Relaxed structures: C2/c BiVO4(11-1) on I4/mcm CsN3(100)

3 cells of BiVO4(11-1) on 2 of CsN3(100), with [314] along [011]; the film is strained by +3.9% and +2.8% in the plane and −2.6% along its normal. The learned potential PET-MAD placed the film on the substrate, for up to three pairs of terminations. DFT then relaxed up to 6 Å on each side of the interface, with the rest of the substrate held and the rest of the film rigid, and the same atoms of each slab alone.

The interface (24 Bi, 24 Cs, 72 N, 96 O and 24 V atoms), relaxed in r2SCAN+rVV10:
240
Lattice="6.4965 7.9768 0 -6.4965 7.9768 0 0 0 50.4" pbc="T T F"
N -0.908 3.95 7.034
N -5.591 7.937 7.01
N 0.905 7.937 7.01
N -0.908 11.926 7.034
Cs -3.235 5.966 7.637
Cs 3.262 5.966 7.637
Cs -3.258 9.949 7.637
Cs 3.238 9.949 7.637
N -0.004 7.958 7.743
N -0.004 15.935 7.743
N 0.013 3.966 7.753
N 0.013 11.942 7.753
N 0.946 3.984 8.48
N -0.925 7.98 8.486
N 5.571 7.979 8.486
N 0.946 11.961 8.48
N -2.45 3.973 10.046
N -4.047 7.955 10.047
N 2.45 7.955 10.047
N -2.45 11.95 10.046
Cs 0 1.989 10.89
N 3.229 3.981 10.892
Cs -0.004 5.977 10.887
N -3.228 7.966 10.892
N 3.268 7.966 10.892
Cs 0 9.966 10.89
N 3.229 11.957 10.892
Cs -0.004 13.954 10.887
N 2.411 3.988 11.736
N -2.411 7.977 11.736
N 4.085 7.977 11.736
N 2.411 11.965 11.736
N -0.837 3.988 13.311
N -5.659 7.977 13.311
N 0.837 7.977 13.311
N -0.837 11.965 13.311
N 0 0 14.148
N 0 3.988 14.148
Cs -3.248 5.983 14.148
Cs 3.248 5.983 14.148
N 0 7.977 14.148
Cs -3.248 9.971 14.148
Cs 3.248 9.971 14.148
N 0 11.965 14.148
N 0.837 3.988 14.985
N -0.837 7.977 14.985
N 5.659 7.977 14.985
N 0.837 11.965 14.985
N -2.411 3.988 16.559
N -4.085 7.977 16.559
N 2.411 7.977 16.559
N -2.411 11.965 16.559
Cs 0 1.994 17.396
N -3.248 3.988 17.396
N 3.248 3.988 17.396
Cs 0 5.983 17.396
N -3.248 7.977 17.396
N 3.248 7.977 17.396
Cs 0 9.971 17.396
Cs 0 13.959 17.396
N 2.411 3.988 18.233
N -2.411 7.977 18.233
N 4.085 7.977 18.233
N 2.411 11.965 18.233
N -0.837 3.988 19.807
N -5.659 7.977 19.807
N 0.837 7.977 19.807
N -0.837 11.965 19.807
N -0.005 4.078 20.641
Cs -3.243 6.002 20.592
N -0.02 7.993 20.616
Cs -3.352 9.981 20.566
N 0.016 12.02 20.617
Cs 3.301 6.013 20.681
N -6.479 7.98 20.658
Cs 3.323 10.013 20.718
N -0.873 8.011 21.428
N 0.867 12.074 21.43
N 0.822 4.168 21.472
N 5.7 7.984 21.507
N -4.377 7.958 22.892
N -2.395 11.873 22.853
N -2.173 4.128 22.977
N -3.429 8.169 23.552
N -3.271 11.813 23.627
N -3.108 4.128 23.689
Cs -0.057 10.107 23.714
N 2.859 8.974 23.944
Cs 0.007 6.202 23.986
N 3.082 7.831 24.106
Cs -0.125 13.854 24.086
N 3.294 6.681 24.239
N -2.496 8.378 24.246
Cs -0.116 2.006 24.35
N 2.34 3.781 24.401
N 2.453 12.107 24.404
O -1.767 5.981 26.346
O -1.668 11.307 26.262
O 4.752 8.621 26.381
Bi 2.726 10.503 26.538
O 0.525 4.573 26.622
Bi 2.74 5.154 26.55
Bi -3.627 7.804 26.619
O 0.562 9.849 26.647
O 0.555 15.214 26.65
O 1.638 7.135 27.034
O -4.802 9.73 27.067
O 1.648 12.377 27.162
V -0.926 10.319 27.348
V -0.948 4.984 27.387
V 5.582 7.632 27.406
O -1.927 3.521 27.615
O 4.623 6.154 27.646
O -1.936 8.854 27.618
O 2.907 3.865 28.357
O -3.59 6.557 28.407
O 2.853 9.253 28.38
V 1.851 2.467 28.604
V 1.823 7.821 28.577
V 1.861 13.119 28.67
O -0.678 5.82 28.909
O 5.834 8.485 28.94
O -0.681 11.161 28.871
O 0.398 3.14 29.361
O 0.376 8.461 29.379
O 0.401 13.772 29.412
O 2.445 6.576 29.497
O -4.043 9.214 29.553
O 2.483 11.897 29.612
Bi -1.823 2.313 29.711
Bi -1.802 12.975 29.694
Bi -1.788 7.652 29.764
Bi 0.695 4.946 30.857
Bi -5.808 7.649 30.873
Bi 0.699 10.288 30.875
O -3.499 6.248 31.044
O 2.988 8.897 31.032
O -3.528 11.539 31.035
O -1.455 4.31 31.214
O 5.034 6.972 31.21
O -1.456 9.629 31.203
O -0.532 1.587 31.617
O -0.532 6.905 31.617
O -0.532 12.223 31.617
V -2.884 4.982 31.976
V 3.612 7.641 31.976
V -2.884 10.3 31.976
O 2.568 6.307 32.291
O -3.928 8.966 32.291
O 2.568 11.625 32.291
O 0.801 3.707 32.836
O 0.801 9.025 32.836
O 0.801 14.343 32.836
V -0.236 2.366 33.145
V -0.236 7.684 33.145
V -0.236 13.002 33.145
O -2.581 5.76 33.503
O 3.915 8.419 33.503
O -2.581 11.078 33.503
O -1.653 3.048 33.969
O -1.653 8.366 33.969
O -1.653 13.684 33.969
O 0.424 1.153 34.105
O 0.424 6.471 34.105
O 0.424 11.789 34.105
Bi 2.622 5.041 34.272
Bi -3.874 7.7 34.272
Bi 2.622 10.359 34.272
Bi -1.368 4.963 35.394
Bi 5.129 7.622 35.394
Bi -1.368 10.281 35.394
O 0.835 3.546 35.577
O 0.834 8.864 35.577
O 0.835 14.182 35.577
O 2.906 6.961 35.701
O -3.59 9.62 35.701
O 2.906 12.279 35.701
O -2.655 6.904 36.168
O 3.842 9.562 36.168
O -2.655 12.221 36.168
V 1.49 2.322 36.527
V 1.49 7.64 36.527
V 1.49 12.957 36.527
O 0.445 0.988 36.841
O 0.445 6.306 36.841
O 0.445 11.624 36.841
O -1.322 3.706 37.386
O 5.174 6.365 37.386
O -1.322 9.024 37.386
V -2.359 7.682 37.695
V 4.138 10.341 37.695
V -2.359 13 37.695
O 1.792 3.099 38.054
O 1.792 8.417 38.054
O 1.793 13.735 38.054
O 2.72 5.706 38.52
O -3.776 8.365 38.52
O 2.72 11.024 38.52
O -1.712 6.449 38.631
O 4.785 9.108 38.631
O -1.712 11.767 38.631
Bi 0.614 5.029 38.812
Bi -5.882 7.688 38.812
Bi 0.614 10.347 38.812
Bi -3.439 5.032 39.997
Bi 3.058 7.691 39.997
Bi -3.439 10.349 39.997
O -1.233 3.368 40.101
O -1.233 8.685 40.101
O -1.233 14.003 40.101
O 0.866 1.577 40.307
O 0.866 6.895 40.307
O 0.866 12.213 40.307
O 1.948 4.208 40.786
O -4.548 6.867 40.786
O 1.948 9.526 40.786
V -0.601 2.187 41.061
V -0.601 7.505 41.061
V -0.601 12.822 41.061
O -1.617 6.043 41.326
O 4.879 8.702 41.326
O -1.617 11.361 41.326
O 3.184 6.559 42.04
O -3.312 9.218 42.04
O 3.184 11.877 42.04
V 2.179 5.092 42.313
V -4.318 7.751 42.313
V 2.179 10.409 42.313
O -0.476 2.961 42.574
O -0.476 8.279 42.574
O -0.476 13.597 42.574
O 0.642 5.502 42.963
O -5.854 8.16 42.963
O 0.642 10.819 42.963
Bi -1.462 4.863 43.113
Bi 5.034 7.522 43.113
Bi -1.462 10.181 43.113
O 3.002 4.157 43.352
O -3.494 6.816 43.352
O 3.002 9.475 43.352

The strained slab of C2/c BiVO4(11-1) alone (24 Bi, 96 O and 24 V atoms), relaxed in r2SCAN+rVV10:
144
Lattice="6.4965 7.9768 0 -6.4965 7.9768 0 0 0 30.24" pbc="T T F"
O -1.762 5.885 6.623
O 4.735 8.544 6.623
O -1.762 11.203 6.623
Bi 2.717 5.183 6.849
Bi -3.78 7.842 6.85
Bi 2.717 10.501 6.85
O 0.6 4.535 7.022
O 0.6 9.853 7.022
O 0.6 15.171 7.022
O 1.713 7.071 7.387
O -4.783 9.73 7.387
O 1.713 12.389 7.387
V -0.942 4.933 7.656
V 5.555 7.592 7.656
V -0.942 10.251 7.656
O -1.951 3.462 7.906
O 4.546 6.12 7.906
O -1.951 8.78 7.906
O 2.853 4.005 8.633
O -3.644 6.663 8.633
O 2.853 9.322 8.633
V 1.843 2.53 8.901
V 1.843 7.848 8.901
V 1.843 13.166 8.901
O -0.746 5.807 9.195
O 5.75 8.466 9.195
O -0.746 11.125 9.195
O 0.378 3.129 9.658
O 0.378 8.447 9.658
O 0.378 13.764 9.658
O 2.482 6.667 9.86
O -4.014 9.327 9.86
O 2.482 11.986 9.861
Bi -1.836 2.317 9.969
Bi -1.836 7.635 9.969
Bi -1.836 12.953 9.969
Bi 0.635 4.997 11.159
Bi -5.861 7.656 11.159
Bi 0.635 10.315 11.159
O -3.515 6.26 11.308
O 2.981 8.92 11.309
O -3.515 11.578 11.309
O -1.467 4.329 11.515
O 5.029 6.988 11.515
O -1.467 9.647 11.515
O -0.549 1.61 11.898
O -0.549 6.928 11.898
O -0.549 12.246 11.898
V -2.901 5.005 12.257
V 3.595 7.664 12.257
V -2.901 10.323 12.257
O 2.551 6.33 12.572
O -3.946 8.989 12.572
O 2.551 11.648 12.572
O 0.783 3.73 13.117
O 0.783 9.048 13.117
O 0.783 14.366 13.117
V -0.253 2.389 13.426
V -0.253 7.707 13.426
V -0.253 13.024 13.426
O -2.598 5.783 13.784
O 3.898 8.441 13.784
O -2.599 11.1 13.784
O -1.671 3.071 14.25
O -1.671 8.389 14.25
O -1.671 13.707 14.25
O 0.407 1.176 14.386
O 0.407 6.494 14.386
O 0.407 11.812 14.386
Bi 2.605 5.064 14.553
Bi -3.892 7.723 14.553
Bi 2.605 10.382 14.553
Bi -1.385 4.986 15.675
Bi 5.111 7.645 15.675
Bi -1.385 10.304 15.675
O 0.817 3.569 15.857
O 0.817 8.887 15.857
O 0.817 14.205 15.857
O 2.889 6.984 15.982
O -3.608 9.643 15.982
O 2.889 12.302 15.982
O -2.672 6.927 16.449
O 3.825 9.585 16.449
O -2.672 12.244 16.449
V 1.472 2.345 16.808
V 1.472 7.662 16.808
V 1.472 12.98 16.808
O 0.428 1.011 17.122
O 0.428 6.329 17.122
O 0.428 11.646 17.122
O -1.339 3.729 17.667
O 5.157 6.387 17.667
O -1.339 9.046 17.667
V -2.376 7.705 17.976
V 4.12 10.364 17.976
V -2.376 13.023 17.976
O 1.775 3.122 18.335
O 1.775 8.44 18.335
O 1.775 13.758 18.335
O 2.703 5.729 18.801
O -3.793 8.388 18.801
O 2.703 11.047 18.801
O -1.729 6.472 18.912
O 4.767 9.131 18.912
O -1.729 11.79 18.912
Bi 0.597 5.052 19.093
Bi -5.899 7.711 19.093
Bi 0.597 10.37 19.093
Bi -3.456 5.055 20.278
Bi 3.04 7.713 20.278
Bi -3.456 10.372 20.278
O -1.25 3.391 20.382
O -1.25 8.708 20.382
O -1.25 14.026 20.382
O 0.848 1.6 20.589
O 0.848 6.918 20.589
O 0.848 12.236 20.589
O 1.931 4.231 21.067
O -4.566 6.89 21.067
O 1.931 9.549 21.067
V -0.618 2.209 21.342
V -0.618 7.527 21.342
V -0.618 12.845 21.342
O -1.635 6.066 21.608
O 4.862 8.725 21.608
O -1.635 11.384 21.608
O 3.167 6.582 22.321
O -3.33 9.241 22.321
O 3.167 11.9 22.321
V 2.162 5.115 22.595
V -4.335 7.774 22.595
V 2.162 10.432 22.595
O -0.493 2.984 22.855
O -0.493 8.302 22.855
O -0.493 13.62 22.855
O 0.625 5.524 23.244
O -5.871 8.183 23.244
O 0.625 10.842 23.244
Bi -1.48 4.886 23.394
Bi 5.017 7.545 23.394
Bi -1.48 10.204 23.394
O 2.985 4.18 23.634
O -3.512 6.838 23.634
O 2.985 9.497 23.634
